Relaxed structures from a DFT study of atomic Cl adsorbed on Si-terminated tetragonal MoSi2(112) precovered with 12.1 O per nm²

They can include metastable forms and reference structures, such as a clean host or a free molecule. Learned potentials proposed many of the starting structures, and made any amorphous part.

A slab (ClMo24O15Si60), relaxed in rev-vdW-DF2 with the first 48 atoms held:
100
Lattice="12.8556 0 0 -3.222 9.6417 0 0 0 25" pbc="T T F"
Si 3.178 3.18 6
Si 9.606 3.18 6
Si -0.039 6.394 6
Si 6.389 6.394 6
Si 3.172 9.608 6
Si 9.6 9.608 6
Si 5.609 2.397 6.673
Si 12.036 2.397 6.673
Si 2.392 5.611 6.673
Si 8.82 5.611 6.673
Si -0.825 8.825 6.673
Si 5.603 8.825 6.673
Mo 1.581 1.583 7.321
Mo 8.009 1.583 7.321
Mo 4.793 4.797 7.321
Mo 11.22 4.797 7.321
Mo 1.576 8.011 7.321
Mo 8.004 8.011 7.321
Si 3.982 0.769 7.968
Si 10.41 0.769 7.968
Si 0.765 3.983 7.968
Si 7.193 3.983 7.968
Si 3.977 7.197 7.968
Si 10.404 7.197 7.968
Si 3.196 3.199 8.641
Si 9.624 3.199 8.641
Si -0.02 6.413 8.641
Si 6.407 6.413 8.641
Si 3.191 9.627 8.641
Si 9.619 9.627 8.641
Mo 5.597 2.385 9.289
Mo 12.024 2.385 9.289
Mo 2.38 5.599 9.289
Mo 8.808 5.599 9.289
Mo -0.836 8.813 9.289
Mo 5.591 8.813 9.289
Si 1.57 1.571 9.937
Si 7.997 1.571 9.937
Si 4.781 4.785 9.937
Si 11.209 4.785 9.937
Si 1.564 7.999 9.937
Si 7.992 7.999 9.937
Si 4 0.787 10.609
Si 10.428 0.787 10.609
Si 0.784 4.001 10.609
Si 7.212 4.001 10.609
Si 3.995 7.215 10.609
Si 10.423 7.215 10.609
Mo 3.202 3.193 11.189
Mo 9.613 3.194 11.213
Mo -0.024 6.425 11.193
Mo 6.397 6.412 11.183
Mo 3.182 9.625 11.229
Mo 9.621 9.624 11.22
Si 5.595 2.431 12.001
Si 12.014 2.377 12.039
Si 2.429 5.572 12.006
Si 8.78 5.625 11.981
Si 5.579 8.804 11.988
Si -0.816 8.804 12.123
Si 8.094 1.633 12.535
Si 1.688 1.679 12.524
Si -1.535 4.87 12.495
Si 4.874 4.912 12.533
Si 1.64 8.087 12.531
Si 8.079 8.059 12.541
Mo 0.823 3.988 13.105
Mo 7.201 4.026 13.11
Mo 10.402 7.184 13.127
Mo 10.396 0.724 13.181
Mo 4.055 0.805 13.206
Mo 3.958 7.247 13.191
Si 6.144 0.551 14.455
Si 10.043 2.687 14.596
Si 2.214 5.837 14.584
Si -2.873 9.06 14.563
O 12.233 0.782 14.669
O 9.062 4.029 14.714
O 0.502 5.526 14.696
O 4.053 8.991 14.737
O 5.664 7.086 14.774
Si 5.819 8.824 14.846
Si -0.055 2.441 14.935
O 3.946 2.65 14.851
Si 5.592 3.222 14.969
Si 2.397 3.354 15.043
Si 6.579 5.65 14.993
Si 9.465 5.734 15.012
Si -0.879 6.495 15.002
Si -0.229 9.111 14.957
O 6.337 1.8 15.539
O 11.349 2.993 15.568
O -1.693 9.547 15.613
O 8.008 6.134 15.725
O 0.064 7.694 15.744
O 2.774 4.808 15.778
O 1.259 2.531 15.979
O 5.738 4.551 15.978
O 10.828 5.778 16.012
Cl 6.24 9.16 16.854

A slab (ClMo24O15Si60), relaxed in rev-vdW-DF2 with the first 48 atoms held:
100
Lattice="12.8556 0 0 -3.222 9.6417 0 0 0 25" pbc="T T F"
Si 3.178 3.18 6
Si 9.606 3.18 6
Si -0.039 6.394 6
Si 6.389 6.394 6
Si 3.172 9.608 6
Si 9.6 9.608 6
Si 5.609 2.397 6.673
Si 12.036 2.397 6.673
Si 2.392 5.611 6.673
Si 8.82 5.611 6.673
Si -0.825 8.825 6.673
Si 5.603 8.825 6.673
Mo 1.581 1.583 7.321
Mo 8.009 1.583 7.321
Mo 4.793 4.797 7.321
Mo 11.22 4.797 7.321
Mo 1.576 8.011 7.321
Mo 8.004 8.011 7.321
Si 3.982 0.769 7.968
Si 10.41 0.769 7.968
Si 0.765 3.983 7.968
Si 7.193 3.983 7.968
Si 3.977 7.197 7.968
Si 10.404 7.197 7.968
Si 3.196 3.199 8.641
Si 9.624 3.199 8.641
Si -0.02 6.413 8.641
Si 6.407 6.413 8.641
Si 3.191 9.627 8.641
Si 9.619 9.627 8.641
Mo 5.597 2.385 9.289
Mo 12.024 2.385 9.289
Mo 2.38 5.599 9.289
Mo 8.808 5.599 9.289
Mo -0.836 8.813 9.289
Mo 5.591 8.813 9.289
Si 1.57 1.571 9.937
Si 7.997 1.571 9.937
Si 4.781 4.785 9.937
Si 11.209 4.785 9.937
Si 1.564 7.999 9.937
Si 7.992 7.999 9.937
Si 4 0.787 10.609
Si 10.428 0.787 10.609
Si 0.784 4.001 10.609
Si 7.212 4.001 10.609
Si 3.995 7.215 10.609
Si 10.423 7.215 10.609
Mo 3.203 3.204 11.18
Mo 9.616 3.192 11.216
Mo -0.018 6.419 11.193
Mo 6.399 6.415 11.213
Mo 3.185 9.623 11.192
Mo 9.61 9.616 11.207
Si 5.607 2.372 11.985
Si 2.407 5.588 11.994
Si 8.805 5.598 12.012
Si 5.566 8.814 11.989
Si 12.02 2.356 12.054
Si -0.809 8.809 12.137
Si 1.737 1.644 12.493
Si 8.091 1.641 12.538
Si -1.502 4.843 12.489
Si 4.831 4.901 12.505
Si 1.65 8.109 12.554
Si 8.116 8.058 12.555
Mo 0.855 3.942 13.1
Mo 7.165 4.036 13.149
Mo 10.448 7.153 13.121
Mo 10.389 0.712 13.194
Mo 4.113 0.794 13.191
Mo 3.949 7.249 13.186
Si 5.6 2.67 14.522
Si 10.057 2.655 14.616
Si 2.257 5.777 14.565
Si 6.802 5.98 14.567
Si -2.528 9.066 14.623
O 12.457 0.711 14.711
O 9.073 3.998 14.746
O 0.549 5.429 14.688
O 3.899 2.479 14.836
O 5.67 7.181 14.752
O 3.984 8.962 14.78
Si -0.011 2.388 14.949
Si 5.724 8.954 14.873
Si 2.417 3.295 15.039
Si 9.536 5.687 14.971
Si -0.852 6.395 14.985
Si 5.85 0.28 15.088
Si 0.245 9.049 15.348
O 11.377 2.905 15.577
O 8.066 6.241 15.602
O -1.322 9.61 15.617
O 6.411 1.751 15.659
O 2.9 4.743 15.722
O 0.037 7.492 15.821
O 1.274 2.553 16.014
O 10.859 5.664 15.993
O 1.592 9.399 16.278
Cl 6.144 9.241 16.887

A slab (Mo24O15Si60), relaxed in rev-vdW-DF2 with the first 48 atoms held:
99
Lattice="12.8556 0 0 -3.222 9.6417 0 0 0 25" pbc="T T F"
Si 3.178 3.18 6
Si 9.606 3.18 6
Si -0.039 6.394 6
Si 6.389 6.394 6
Si 3.172 9.608 6
Si 9.6 9.608 6
Si 5.609 2.397 6.673
Si 12.036 2.397 6.673
Si 2.392 5.611 6.673
Si 8.82 5.611 6.673
Si -0.825 8.825 6.673
Si 5.603 8.825 6.673
Mo 1.581 1.583 7.321
Mo 8.009 1.583 7.321
Mo 4.793 4.797 7.321
Mo 11.22 4.797 7.321
Mo 1.576 8.011 7.321
Mo 8.004 8.011 7.321
Si 3.982 0.769 7.968
Si 10.41 0.769 7.968
Si 0.765 3.983 7.968
Si 7.193 3.983 7.968
Si 3.977 7.197 7.968
Si 10.404 7.197 7.968
Si 3.196 3.199 8.641
Si 9.624 3.199 8.641
Si -0.02 6.413 8.641
Si 6.407 6.413 8.641
Si 3.191 9.627 8.641
Si 9.619 9.627 8.641
Mo 5.597 2.385 9.289
Mo 12.024 2.385 9.289
Mo 2.38 5.599 9.289
Mo 8.808 5.599 9.289
Mo -0.836 8.813 9.289
Mo 5.591 8.813 9.289
Si 1.57 1.571 9.937
Si 7.997 1.571 9.937
Si 4.781 4.785 9.937
Si 11.209 4.785 9.937
Si 1.564 7.999 9.937
Si 7.992 7.999 9.937
Si 4 0.787 10.609
Si 10.428 0.787 10.609
Si 0.784 4.001 10.609
Si 7.212 4.001 10.609
Si 3.995 7.215 10.609
Si 10.423 7.215 10.609
Mo 3.199 3.193 11.188
Mo 9.613 3.187 11.214
Mo -0.023 6.422 11.194
Mo 6.39 6.415 11.191
Mo 3.189 9.621 11.244
Mo 9.614 9.622 11.223
Si 5.572 8.805 11.945
Si 5.588 2.43 12
Si 12.012 2.375 12.025
Si 2.42 5.557 11.985
Si 8.779 5.616 11.996
Si -0.819 8.803 12.118
Si 1.688 1.675 12.524
Si -1.538 4.866 12.495
Si 4.866 4.908 12.53
Si 8.093 8.045 12.529
Si 1.634 8.085 12.528
Si 8.086 1.641 12.554
Mo 0.822 3.982 13.108
Mo 7.194 4.024 13.113
Mo 10.409 7.182 13.13
Mo 10.409 0.725 13.212
Mo 4.051 0.806 13.203
Mo 3.939 7.247 13.214
Si 6.152 0.556 14.427
Si 5.737 8.719 14.441
Si 10.071 2.71 14.596
Si 2.207 5.809 14.553
Si -2.853 9.064 14.552
O 12.249 0.787 14.669
O 9.076 4.036 14.728
O 0.5 5.522 14.697
O 4.031 8.971 14.788
Si -0.038 2.446 14.941
O 3.952 2.643 14.852
O 5.649 7.063 14.88
Si 5.606 3.202 14.975
Si 2.408 3.35 15.043
Si 6.595 5.624 15.018
Si 9.474 5.742 15.02
Si -0.874 6.499 15.005
Si -0.219 9.109 14.956
O 6.33 1.772 15.551
O 11.369 2.997 15.586
O -1.683 9.545 15.617
O 8.018 6.132 15.746
O 0.078 7.693 15.746
O 2.788 4.812 15.766
O 1.275 2.533 15.987
O 5.761 4.521 16
O 10.836 5.787 16.021
